Relaxed structures from a DFT study of MoO2Cl2 adsorbed on Mo(110) precovered with 7.1 NH per nm²

They can include metastable forms and reference structures, such as a clean host or a free molecule. Learned potentials proposed many of the starting structures, and made any amorphous part.

A slab (Cl2H8Mo65N8O2), relaxed in rev-vdW-DF2 with the first 32 atoms held:
85
Lattice="10.9074 0 0 -3.6358 10.2836 0 0 0 22.5" pbc="T T F"
Mo 0 0 6
Mo 2.727 0 6
Mo 5.454 0 6
Mo 8.181 0 6
Mo -0.909 2.571 6
Mo 1.818 2.571 6
Mo 4.545 2.571 6
Mo 7.272 2.571 6
Mo -1.818 5.142 6
Mo 0.909 5.142 6
Mo 3.636 5.142 6
Mo 6.363 5.142 6
Mo -2.727 7.713 6
Mo 0 7.713 6
Mo 2.727 7.713 6
Mo 5.454 7.713 6
Mo 0.909 1.285 8.226
Mo 3.636 1.285 8.226
Mo 6.363 1.285 8.226
Mo 9.089 1.285 8.226
Mo 0 3.856 8.226
Mo 2.727 3.856 8.226
Mo 5.454 3.856 8.226
Mo 8.181 3.856 8.226
Mo -0.909 6.427 8.226
Mo 1.818 6.427 8.226
Mo 4.545 6.427 8.226
Mo 7.272 6.427 8.226
Mo -1.818 8.998 8.226
Mo 0.909 8.998 8.226
Mo 3.636 8.998 8.226
Mo 6.363 8.998 8.226
Mo -0.875 2.559 10.435
Mo 1.904 2.572 10.426
Mo 9.093 5.124 10.425
Mo 0.885 5.167 10.409
Mo -0.044 7.72 10.426
Mo 8.171 0.003 10.493
Mo 10.896 0.018 10.466
Mo 4.622 2.577 10.464
Mo 7.342 2.579 10.493
Mo 3.623 5.133 10.464
Mo 6.393 5.133 10.495
Mo 2.658 7.689 10.479
Mo 5.373 7.699 10.471
Mo 8.097 7.696 10.452
Mo -0.905 10.268 10.476
Mo 1.822 10.274 10.496
Mo 0.13 3.847 12.518
Mo 1.274 1.329 12.648
Mo 2.764 3.883 12.616
Mo -1.028 6.516 12.609
Mo -2.223 9.014 12.646
Mo 4.014 1.309 12.713
Mo 6.767 1.328 12.74
Mo 5.473 3.832 12.716
Mo 1.741 6.422 12.737
Mo 4.505 6.446 12.742
Mo 7.239 6.41 12.657
Mo 5.969 8.943 12.732
Mo 0.459 8.954 12.744
Mo 3.218 8.968 12.728
Mo 9.512 1.321 12.754
Mo 8.284 3.842 12.883
N 2.692 0.018 13.749
N -3.623 10.276 13.741
N 1.796 10.28 13.784
N 4.55 10.274 13.785
N 4.014 2.985 13.963
N 6.787 3.001 14.035
N 3.117 7.303 14.007
N 5.949 7.299 14.001
O 8.658 5.572 14.097
O 0.321 7.016 14.138
Mo -0.264 5.032 14.574
H 0.061 0.026 14.771
H 2.636 0.017 14.779
H 8.191 0.003 14.816
H 1.789 10.278 14.815
H 3.949 3.073 14.985
H 3.018 7.248 15.029
H 5.971 7.264 15.027
Cl 9.536 2.791 15.075
H 6.77 3.017 15.062
Cl 1.536 4.729 16.07

A slab (Cl2H8Mo65N8O2), relaxed in rev-vdW-DF2 with the first 32 atoms held:
85
Lattice="10.9074 0 0 -3.6358 10.2836 0 0 0 22.5" pbc="T T F"
Mo 0 0 6
Mo 2.727 0 6
Mo 5.454 0 6
Mo 8.181 0 6
Mo -0.909 2.571 6
Mo 1.818 2.571 6
Mo 4.545 2.571 6
Mo 7.272 2.571 6
Mo -1.818 5.142 6
Mo 0.909 5.142 6
Mo 3.636 5.142 6
Mo 6.363 5.142 6
Mo -2.727 7.713 6
Mo 0 7.713 6
Mo 2.727 7.713 6
Mo 5.454 7.713 6
Mo 0.909 1.285 8.226
Mo 3.636 1.285 8.226
Mo 6.363 1.285 8.226
Mo 9.089 1.285 8.226
Mo 0 3.856 8.226
Mo 2.727 3.856 8.226
Mo 5.454 3.856 8.226
Mo 8.181 3.856 8.226
Mo -0.909 6.427 8.226
Mo 1.818 6.427 8.226
Mo 4.545 6.427 8.226
Mo 7.272 6.427 8.226
Mo -1.818 8.998 8.226
Mo 0.909 8.998 8.226
Mo 3.636 8.998 8.226
Mo 6.363 8.998 8.226
Mo 4.54 2.559 10.437
Mo 0.886 5.107 10.419
Mo 3.664 5.128 10.449
Mo 9.068 5.128 10.444
Mo 6.377 5.183 10.404
Mo -2.719 7.736 10.419
Mo -0.01 7.692 10.409
Mo 2.728 7.742 10.413
Mo 0.005 0.004 10.501
Mo 5.442 0.009 10.47
Mo 8.127 0.043 10.507
Mo 1.863 2.549 10.525
Mo -0.916 2.589 10.493
Mo 7.272 2.605 10.505
Mo 5.432 7.745 10.486
Mo -0.875 10.242 10.466
Mo 1.892 6.269 12.47
Mo 0.948 1.244 12.65
Mo 5.447 4.15 12.611
Mo -1.005 6.339 12.634
Mo 3.687 0.952 12.741
Mo 6.272 1.632 12.737
Mo 2.883 3.708 12.738
Mo -0.002 3.816 12.738
Mo 4.465 6.525 12.69
Mo 7.195 6.564 12.706
Mo 0.812 8.654 12.677
Mo 6.311 9.04 12.653
Mo 3.507 9.177 12.689
Mo 9.058 1.357 12.813
Mo 8.117 4.002 12.848
Mo -1.876 8.918 12.839
N 1.833 10.185 13.742
N 4.522 2.645 13.764
N 2.166 0.32 14.039
N -0.309 2.155 13.971
N 6.668 5.059 14.028
N 7.538 8.124 14.048
N 5.005 9.924 13.954
N 7.738 2.332 14.064
O -0.448 7.778 14.11
O -1.031 4.935 14.167
Mo 0.77 6.003 14.507
H 4.53 2.69 14.793
H 1.828 10.159 14.774
Cl 3.213 7.178 14.877
H -0.316 2.27 14.992
H 4.943 9.9 14.979
H 2.101 0.329 15.064
H 7.734 2.385 15.09
H 6.582 5.06 15.052
H 7.536 8.087 15.073
Cl 2.058 4.038 15.242

A slab (Cl2H8Mo65N8O2), relaxed in rev-vdW-DF2 with the first 32 atoms held:
85
Lattice="10.9074 0 0 -3.6358 10.2836 0 0 0 22.5" pbc="T T F"
Mo 0 0 6
Mo 2.727 0 6
Mo 5.454 0 6
Mo 8.181 0 6
Mo -0.909 2.571 6
Mo 1.818 2.571 6
Mo 4.545 2.571 6
Mo 7.272 2.571 6
Mo -1.818 5.142 6
Mo 0.909 5.142 6
Mo 3.636 5.142 6
Mo 6.363 5.142 6
Mo -2.727 7.713 6
Mo 0 7.713 6
Mo 2.727 7.713 6
Mo 5.454 7.713 6
Mo 0.909 1.285 8.226
Mo 3.636 1.285 8.226
Mo 6.363 1.285 8.226
Mo 9.089 1.285 8.226
Mo 0 3.856 8.226
Mo 2.727 3.856 8.226
Mo 5.454 3.856 8.226
Mo 8.181 3.856 8.226
Mo -0.909 6.427 8.226
Mo 1.818 6.427 8.226
Mo 4.545 6.427 8.226
Mo 7.272 6.427 8.226
Mo -1.818 8.998 8.226
Mo 0.909 8.998 8.226
Mo 3.636 8.998 8.226
Mo 6.363 8.998 8.226
Mo -0.876 2.559 10.444
Mo 1.877 2.561 10.428
Mo 9.073 5.122 10.434
Mo 0.891 5.163 10.426
Mo -0.051 7.724 10.399
Mo 8.092 7.706 10.448
Mo 5.438 0.024 10.533
Mo 8.182 0.005 10.471
Mo 10.879 0.021 10.462
Mo 4.606 2.578 10.509
Mo 7.329 2.566 10.494
Mo 3.621 5.126 10.482
Mo 6.37 5.157 10.48
Mo 2.665 7.695 10.461
Mo 5.373 7.717 10.452
Mo -0.938 10.279 10.473
Mo 0.145 3.88 12.549
Mo 7.206 6.448 12.644
Mo -1.043 6.549 12.595
Mo -2.24 9.055 12.639
Mo 1.346 1.41 12.7
Mo 5.542 3.837 12.729
Mo 2.791 3.973 12.671
Mo 1.667 6.486 12.722
Mo 0.426 8.934 12.7
Mo 3.269 8.92 12.681
Mo 5.984 8.95 12.733
Mo 4.089 1.342 12.822
Mo 6.736 1.286 12.778
Mo 9.465 1.37 12.763
Mo 8.284 3.924 12.773
Mo 4.485 6.43 12.79
N 0.019 0.072 13.719
N 1.831 10.082 13.716
N 2.718 0.01 13.753
N 4.559 10.252 13.784
N 4.201 4.747 13.978
O 8.588 5.62 14.042
N 3.057 7.322 13.995
N 5.943 7.324 14.018
N 5.507 2.347 14.091
O 0.269 6.998 14.167
Mo -0.395 5.036 14.588
H 1.836 10.144 14.745
H 0.072 0.082 14.75
H -0.986 10.238 14.782
H 4.575 10.235 14.816
Cl 9.143 2.885 15.03
H 4.041 4.714 14.993
H 2.92 7.306 15.014
H 6 7.264 15.042
H 5.46 2.44 15.114
Cl 1.315 4.673 16.169

A slab (Cl2H8Mo65N8O2), relaxed in rev-vdW-DF2 with the first 32 atoms held:
85
Lattice="10.9074 0 0 -3.6358 10.2836 0 0 0 22.5" pbc="T T F"
Mo 0 0 6
Mo 2.727 0 6
Mo 5.454 0 6
Mo 8.181 0 6
Mo -0.909 2.571 6
Mo 1.818 2.571 6
Mo 4.545 2.571 6
Mo 7.272 2.571 6
Mo -1.818 5.142 6
Mo 0.909 5.142 6
Mo 3.636 5.142 6
Mo 6.363 5.142 6
Mo -2.727 7.713 6
Mo 0 7.713 6
Mo 2.727 7.713 6
Mo 5.454 7.713 6
Mo 0.909 1.285 8.226
Mo 3.636 1.285 8.226
Mo 6.363 1.285 8.226
Mo 9.089 1.285 8.226
Mo 0 3.856 8.226
Mo 2.727 3.856 8.226
Mo 5.454 3.856 8.226
Mo 8.181 3.856 8.226
Mo -0.909 6.427 8.226
Mo 1.818 6.427 8.226
Mo 4.545 6.427 8.226
Mo 7.272 6.427 8.226
Mo -1.818 8.998 8.226
Mo 0.909 8.998 8.226
Mo 3.636 8.998 8.226
Mo 6.363 8.998 8.226
Mo 1.861 2.507 10.407
Mo 9.973 2.547 10.421
Mo 4.573 2.56 10.45
Mo 7.24 2.624 10.435
Mo 0.941 5.113 10.418
Mo 6.361 5.186 10.448
Mo 0.015 7.657 10.429
Mo -0.891 10.231 10.44
Mo 0.019 0.004 10.479
Mo 5.446 0.007 10.469
Mo 8.174 0.05 10.496
Mo -1.808 5.139 10.479
Mo 3.656 5.101 10.481
Mo 2.761 7.703 10.527
Mo 8.17 7.697 10.497
Mo 5.429 7.754 10.51
Mo 0.097 3.708 12.526
Mo 9.065 1.394 12.646
Mo 2.825 3.538 12.632
Mo 0.99 8.721 12.603
Mo 3.689 0.986 12.698
Mo 0.923 1.182 12.694
Mo 6.273 1.741 12.743
Mo 8.201 3.963 12.703
Mo 5.359 4.402 12.717
Mo 1.838 6.031 12.726
Mo -0.776 6.435 12.716
Mo 7.336 6.494 12.735
Mo -1.71 8.889 12.727
Mo 6.387 9.068 12.793
Mo 3.54 9.414 12.771
Mo 4.456 6.94 12.868
N 5.413 0.06 13.736
N 4.556 2.677 13.706
N 3.588 5.192 13.749
N 2.528 7.743 13.671
N 10.349 0.509 13.943
N 2.263 0.242 13.996
N 7.734 8.101 13.987
O 8.676 5.535 14.054
N 4.928 8.571 14.117
O 0.421 6.102 14.426
Cl 7.857 2.367 14.729
H 4.529 2.713 14.738
Mo -0.582 4.476 14.652
H 2.502 7.757 14.702
H 5.369 0.025 14.765
H 3.556 5.075 14.774
H 2.193 0.235 15.021
H 10.348 0.568 14.968
H 7.798 8.008 15.008
H 4.992 8.606 15.142
Cl 0.405 3.142 16.291

A slab (Cl2H8Mo65N8O2), relaxed in rev-vdW-DF2 with the first 32 atoms held:
85
Lattice="10.9074 0 0 -3.6358 10.2836 0 0 0 22.5" pbc="T T F"
Mo 0 0 6
Mo 2.727 0 6
Mo 5.454 0 6
Mo 8.181 0 6
Mo -0.909 2.571 6
Mo 1.818 2.571 6
Mo 4.545 2.571 6
Mo 7.272 2.571 6
Mo -1.818 5.142 6
Mo 0.909 5.142 6
Mo 3.636 5.142 6
Mo 6.363 5.142 6
Mo -2.727 7.713 6
Mo 0 7.713 6
Mo 2.727 7.713 6
Mo 5.454 7.713 6
Mo 0.909 1.285 8.226
Mo 3.636 1.285 8.226
Mo 6.363 1.285 8.226
Mo 9.089 1.285 8.226
Mo 0 3.856 8.226
Mo 2.727 3.856 8.226
Mo 5.454 3.856 8.226
Mo 8.181 3.856 8.226
Mo -0.909 6.427 8.226
Mo 1.818 6.427 8.226
Mo 4.545 6.427 8.226
Mo 7.272 6.427 8.226
Mo -1.818 8.998 8.226
Mo 0.909 8.998 8.226
Mo 3.636 8.998 8.226
Mo 6.363 8.998 8.226
Mo 7.265 2.612 10.41
Mo 9.991 2.587 10.396
Mo 9.091 5.126 10.443
Mo 0.012 7.665 10.436
Mo -0.006 0.02 10.457
Mo 5.475 0.01 10.489
Mo 8.194 0.052 10.467
Mo 1.834 2.519 10.458
Mo 4.547 2.583 10.466
Mo 0.916 5.079 10.489
Mo 3.612 5.145 10.504
Mo 6.331 5.206 10.454
Mo -2.723 7.701 10.465
Mo 2.716 7.704 10.49
Mo 5.449 7.779 10.486
Mo -0.896 10.222 10.456
Mo 8.137 3.863 12.513
Mo 0.896 1.276 12.576
Mo 6.209 1.619 12.633
Mo 3.704 0.907 12.706
Mo 9.121 1.355 12.736
Mo 2.897 3.481 12.686
Mo 5.439 4.242 12.715
Mo -0.93 6.396 12.724
Mo 7.254 6.471 12.747
Mo 4.447 6.828 12.745
Mo 1.014 8.575 12.711
Mo -1.808 8.977 12.687
Mo 3.536 9.386 12.735
Mo 0.068 3.806 12.771
Mo 1.929 5.99 12.777
Mo 6.318 9.039 12.75
N 4.588 2.571 13.724
N 3.694 5.129 13.77
N 2.726 7.702 13.79
N 1.79 10.274 13.76
N 2.127 0.348 13.941
O 9.359 3.024 14.028
N 5.981 7.429 14.028
N -0.52 8.006 13.981
N 5.03 10.103 14.033
O 7.07 4.806 14.057
Mo 9.1 4.985 14.603
H 5.424 0.029 14.79
H 4.612 2.582 14.756
H 3.686 5.101 14.801
H 2.709 7.707 14.821
H 2.075 0.33 14.966
H -0.63 7.953 15.001
Cl 0.677 4.847 15.061
H 6.029 7.394 15.054
H 5.045 10.14 15.06
Cl -2.27 6.499 16.34

A slab (H8Mo64N8), relaxed in rev-vdW-DF2 with the first 32 atoms held:
80
Lattice="10.9074 0 0 -3.6358 10.2836 0 0 0 22.5" pbc="T T F"
Mo 0 0 6
Mo 2.727 0 6
Mo 5.454 0 6
Mo 8.181 0 6
Mo -0.909 2.571 6
Mo 1.818 2.571 6
Mo 4.545 2.571 6
Mo 7.272 2.571 6
Mo -1.818 5.142 6
Mo 0.909 5.142 6
Mo 3.636 5.142 6
Mo 6.363 5.142 6
Mo -2.727 7.713 6
Mo 0 7.713 6
Mo 2.727 7.713 6
Mo 5.454 7.713 6
Mo 0.909 1.285 8.226
Mo 3.636 1.285 8.226
Mo 6.363 1.285 8.226
Mo 9.089 1.285 8.226
Mo 0 3.856 8.226
Mo 2.727 3.856 8.226
Mo 5.454 3.856 8.226
Mo 8.181 3.856 8.226
Mo -0.909 6.427 8.226
Mo 1.818 6.427 8.226
Mo 4.545 6.427 8.226
Mo 7.272 6.427 8.226
Mo -1.818 8.998 8.226
Mo 0.909 8.998 8.226
Mo 3.636 8.998 8.226
Mo 6.363 8.998 8.226
Mo 1.844 2.498 10.445
Mo -0.903 2.595 10.417
Mo 9.084 5.118 10.417
Mo 6.336 5.215 10.445
Mo 0.005 0.018 10.475
Mo 5.467 0.006 10.481
Mo 8.183 0.075 10.467
Mo 4.559 2.575 10.471
Mo 7.266 2.639 10.451
Mo 0.914 5.074 10.451
Mo 3.622 5.139 10.47
Mo -0.003 7.638 10.467
Mo 2.713 7.707 10.481
Mo 8.175 7.695 10.475
Mo 5.439 7.79 10.465
Mo -0.894 10.206 10.465
Mo 0.865 1.299 12.613
Mo 0.015 3.829 12.57
Mo 8.166 3.886 12.571
Mo 7.316 6.414 12.613
Mo 3.669 0.907 12.716
Mo 9.049 1.353 12.688
Mo 6.199 1.659 12.698
Mo 2.804 3.513 12.674
Mo 5.378 4.2 12.674
Mo 1.981 6.055 12.697
Mo -0.868 6.361 12.688
Mo 4.511 6.807 12.716
Mo 1.017 8.597 12.726
Mo -1.783 8.951 12.733
Mo 6.326 9.045 12.734
Mo 3.527 9.401 12.726
N 4.501 2.578 13.735
N 3.679 5.136 13.735
N 5.419 0.004 13.778
N 2.762 7.71 13.778
N 2.094 0.332 13.969
N 6.087 7.381 13.97
N -0.502 7.904 14.019
N 5.046 10.094 14.019
H 5.416 0.03 14.809
H 4.498 2.607 14.766
H 3.681 5.109 14.766
H 2.765 7.686 14.808
H 2.056 0.347 14.994
H 6.126 7.363 14.995
H -0.534 7.88 15.045
H 5.076 10.12 15.045
